Relaxed structures: Mg2PdSn2

Films of Mg2PdSn2 with (001) faces were cut to different thicknesses. Each has the bulk's composition, and bare surfaces. Indices refer to the conventional cell of the ordered crystal (I41/amd). The in-plane lattice was held at the bulk's, and all atoms relaxed.

Mg2PdSn2 (I41/amd), relaxed in PBEsol (our DFT code):
{"group": "I4_1/amd", "origin": 2, "cell": {"a": 4.655, "c": 19.585}, "sites": [["Mg", "8e", 0, 0.25, 0.0526], ["Pd", "4a", 0, 0.25, 0.875], ["Sn", "8e", 0, 0.25, 0.201]]}

Mg2PdSn2 (I41/amd), relaxed in N12 (VASP):
{"group": "I4_1/amd", "origin": 2, "cell": {"a": 4.632, "c": 19.586}, "sites": [["Mg", "8e", 0, 0.25, 0.0515], ["Pd", "4a", 0, 0.25, 0.875], ["Sn", "8e", 0, 0.25, 0.2004]]}

Mg2PdSn2 (I41/amd), relaxed in r2SCAN+D3(BJ)-ATM (our DFT code):
{"group": "I4_1/amd", "origin": 2, "cell": {"a": 4.657, "c": 19.509}, "sites": [["Mg", "8e", 0, 0.25, 0.1977], ["Pd", "4b", 0, 0.25, 0.375], ["Sn", "8e", 0, 0.25, 0.0488]]}

The (001) surface of Mg2PdSn2 (I41/amd), 4.9 Å film, relaxed in r2SCAN (our DFT code):
5
Lattice="4.6768 0 0 0 4.6768 0 0 0 15.9769" pbc="T T F"
Mg 2.338 0 6.541
Sn 0 2.338 6.501
Pd 0 0 7.988
Mg 0 2.338 9.436
Sn 2.338 0 9.476

The (001) surface of Mg2PdSn2 (I41/amd), 4.9 Å film, relaxed in PBEsol (our DFT code):
5
Lattice="4.6546 0 0 0 4.6546 0 0 0 15.9769" pbc="T T F"
Mg 2.327 0 6.534
Sn 0 2.327 6.509
Pd 0 0 7.988
Mg 0 2.327 9.442
Sn 2.327 0 9.468

The (001) surface of Mg2PdSn2 (I41/amd), 4.9 Å film, relaxed in N12 (VASP):
5
Lattice="4.6326 0 0 0 4.6326 0 0 0 15.9769" pbc="T T F"
Sn 0 2.316 6.474
Mg 2.316 0 6.56
Pd 0 0 7.988
Mg 0 2.316 9.417
Sn 2.316 0 9.503

The (001) surface of Mg2PdSn2 (I41/amd), 4.9 Å film, relaxed in r2SCAN+D3(BJ)-ATM (our DFT code):
5
Lattice="4.6566 0 0 0 4.6566 0 0 0 15.9769" pbc="T T F"
Mg 2.328 0 6.539
Sn 0 2.328 6.501
Pd 0 0 7.988
Mg 0 2.328 9.438
Sn 2.328 0 9.476

The (001) surface of Mg2PdSn2 (I41/amd), 9.8 Å film, relaxed in r2SCAN (our DFT code):
10
Lattice="4.6768 0 0 0 4.6768 0 0 0 20.8733" pbc="T T F"
Sn 0 2.338 6.417
Mg 2.338 0 6.492
Pd 0 0 7.99
Sn 2.338 0 9.412
Mg 0 2.338 9.363
Mg 0 0 11.511
Sn 2.338 2.338 11.461
Pd 0 2.338 12.884
Mg 2.338 2.338 14.381
Sn 0 0 14.456

The (001) surface of Mg2PdSn2 (I41/amd), 9.8 Å film, relaxed in PBEsol (our DFT code):
10
Lattice="4.6546 0 0 0 4.6546 0 0 0 20.8733" pbc="T T F"
Sn 0 2.327 6.424
Mg 2.327 0 6.487
Pd 0 0 7.986
Sn 2.327 0 9.407
Mg 0 2.327 9.361
Mg 0 0 11.513
Sn 2.327 2.327 11.467
Pd 0 2.327 12.887
Sn 0 0 14.449
Mg 2.327 2.327 14.387

The (001) surface of Mg2PdSn2 (I41/amd), 9.8 Å film, relaxed in N12 (VASP):
10
Lattice="4.6326 0 0 0 4.6326 0 0 0 20.8733" pbc="T T F"
Sn 0 2.316 6.404
Mg 2.316 0 6.488
Pd 0 0 7.978
Sn 2.316 0 9.398
Mg 0 2.316 9.37
Mg 0 0 11.503
Sn 2.316 2.316 11.476
Pd 0 2.316 12.895
Mg 2.316 2.316 14.385
Sn 0 0 14.469

The (001) surface of Mg2PdSn2 (I41/amd), 9.8 Å film, relaxed in r2SCAN+D3(BJ)-ATM (our DFT code):
10
Lattice="4.6566 0 0 0 4.6566 0 0 0 20.8733" pbc="T T F"
Sn 0 2.328 6.429
Mg 2.328 0 6.502
Pd 0 0 8.003
Sn 2.328 0 9.417
Mg 0 2.328 9.372
Mg 0 0 11.501
Sn 2.328 2.328 11.456
Pd 0 2.328 12.87
Sn 0 0 14.444
Mg 2.328 2.328 14.372

The (001) surface of Mg2PdSn2 (I41/amd), 14.7 Å film, relaxed in r2SCAN (our DFT code):
15
Lattice="4.6768 0 0 0 4.6768 0 0 0 25.7698" pbc="T T F"
Sn 0 2.338 6.385
Mg 2.338 0 6.468
Pd 0 0 7.989
Mg 0 2.338 9.313
Sn 2.338 0 9.385
Mg 0 0 11.442
Sn 2.338 2.338 11.403
Pd 0 2.338 12.885
Mg 2.338 2.338 14.328
Sn 0 0 14.367
Sn 2.338 0 16.385
Mg 0 2.338 16.457
Pd 2.338 2.338 17.781
Mg 2.338 0 19.302
Sn 0 2.338 19.385

The (001) surface of Mg2PdSn2 (I41/amd), 14.7 Å film, relaxed in PBEsol (our DFT code):
15
Lattice="4.6546 0 0 0 4.6546 0 0 0 25.7698" pbc="T T F"
Sn 0 2.327 6.396
Mg 2.327 0 6.465
Pd 0 0 7.983
Mg 0 2.327 9.318
Sn 2.327 0 9.382
Mg 0 0 11.446
Sn 2.327 2.327 11.404
Pd 0 2.327 12.885
Mg 2.327 2.327 14.324
Sn 0 0 14.365
Sn 2.327 0 16.387
Mg 0 2.327 16.451
Pd 2.327 2.327 17.787
Mg 2.327 0 19.305
Sn 0 2.327 19.373

The (001) surface of Mg2PdSn2 (I41/amd), 14.7 Å film, relaxed in N12 (VASP):
15
Lattice="4.6326 0 0 0 4.6326 0 0 0 25.7698" pbc="T T F"
Sn 0 2.316 6.384
Mg 2.316 0 6.482
Pd 0 0 7.985
Mg 0 2.316 9.338
Sn 2.316 0 9.383
Mg 0 0 11.428
Sn 2.316 2.316 11.416
Pd 0 2.316 12.885
Mg 2.316 2.316 14.342
Sn 0 0 14.354
Sn 2.316 0 16.387
Mg 0 2.316 16.432
Pd 2.316 2.316 17.784
Mg 2.316 0 19.288
Sn 0 2.316 19.386

The (001) surface of Mg2PdSn2 (I41/amd), 14.7 Å film, relaxed in r2SCAN+D3(BJ)-ATM (our DFT code):
15
Lattice="4.6566 0 0 0 4.6566 0 0 0 25.7698" pbc="T T F"
Sn 0 2.328 6.41
Mg 2.328 0 6.49
Pd 0 0 8.015
Mg 0 2.328 9.336
Sn 2.328 0 9.404
Mg 0 0 11.443
Sn 2.328 2.328 11.411
Pd 0 2.328 12.885
Mg 2.328 2.328 14.327
Sn 0 0 14.359
Sn 2.328 0 16.366
Mg 0 2.328 16.434
Pd 2.328 2.328 17.754
Mg 2.328 0 19.28
Sn 0 2.328 19.36

The (001) surface of Mg2PdSn2 (I41/amd), 19.6 Å film, relaxed in r2SCAN (our DFT code):
20
Lattice="4.6768 0 0 0 4.6768 0 0 0 30.6662" pbc="T T F"
Sn 0 2.338 6.372
Mg 2.338 0 6.457
Pd 0 0 7.983
Mg 0 2.338 9.3
Sn 2.338 0 9.384
Mg 0 0 11.42
Sn 2.338 2.338 11.377
Pd 0 2.338 12.89
Sn 0 0 14.341
Mg 2.338 2.338 14.294
Sn 2.338 0 16.325
Mg 0 2.338 16.372
Pd 2.338 2.338 17.777
Mg 2.338 0 19.246
Sn 0 2.338 19.289
Sn 0 0 21.282
Mg 2.338 2.338 21.366
Pd 2.338 0 22.683
Mg 0 0 24.209
Sn 2.338 2.338 24.294

The (001) surface of Mg2PdSn2 (I41/amd), 19.6 Å film, relaxed in PBEsol (our DFT code):
20
Lattice="4.6546 0 0 0 4.6546 0 0 0 30.6662" pbc="T T F"
Sn 0 2.327 6.397
Mg 2.327 0 6.465
Pd 0 0 7.989
Mg 0 2.327 9.321
Sn 2.327 0 9.387
Mg 0 0 11.428
Sn 2.327 2.327 11.386
Pd 0 2.327 12.885
Sn 0 0 14.344
Mg 2.327 2.327 14.295
Sn 2.327 0 16.323
Mg 0 2.327 16.371
Pd 2.327 2.327 17.781
Mg 2.327 0 19.238
Sn 0 2.327 19.28
Sn 0 0 21.279
Mg 2.327 2.327 21.346
Pd 2.327 0 22.677
Mg 0 0 24.202
Sn 2.327 2.327 24.269

The (001) surface of Mg2PdSn2 (I41/amd), 19.6 Å film, relaxed in N12 (VASP):
20
Lattice="4.6326 0 0 0 4.6326 0 0 0 30.6662" pbc="T T F"
Sn 0 2.316 6.379
Mg 2.316 0 6.485
Pd 0 0 7.987
Mg 0 2.316 9.329
Sn 2.316 0 9.386
Mg 0 0 11.401
Sn 2.316 2.316 11.395
Pd 0 2.316 12.881
Sn 0 0 14.33
Mg 2.316 2.316 14.313
Sn 2.316 0 16.337
Mg 0 2.316 16.353
Pd 2.316 2.316 17.785
Mg 2.316 0 19.265
Sn 0 2.316 19.271
Sn 0 0 21.28
Mg 2.316 2.316 21.338
Pd 2.316 0 22.679
Mg 0 0 24.182
Sn 2.316 2.316 24.288

The (001) surface of Mg2PdSn2 (I41/amd), 19.6 Å film, relaxed in r2SCAN+D3(BJ)-ATM (our DFT code):
20
Lattice="4.6566 0 0 0 4.6566 0 0 0 30.6662" pbc="T T F"
Sn 0 2.328 6.411
Mg 2.328 0 6.494
Pd 0 0 8.024
Mg 0 2.328 9.338
Sn 2.328 0 9.417
Mg 0 0 11.437
Sn 2.328 2.328 11.4
Pd 0 2.328 12.903
Sn 0 0 14.348
Mg 2.328 2.328 14.307
Sn 2.328 0 16.318
Mg 0 2.328 16.36
Pd 2.328 2.328 17.763
Mg 2.328 0 19.23
Sn 0 2.328 19.267
Sn 0 0 21.25
Mg 2.328 2.328 21.328
Pd 2.328 0 22.643
Mg 0 0 24.173
Sn 2.328 2.328 24.255
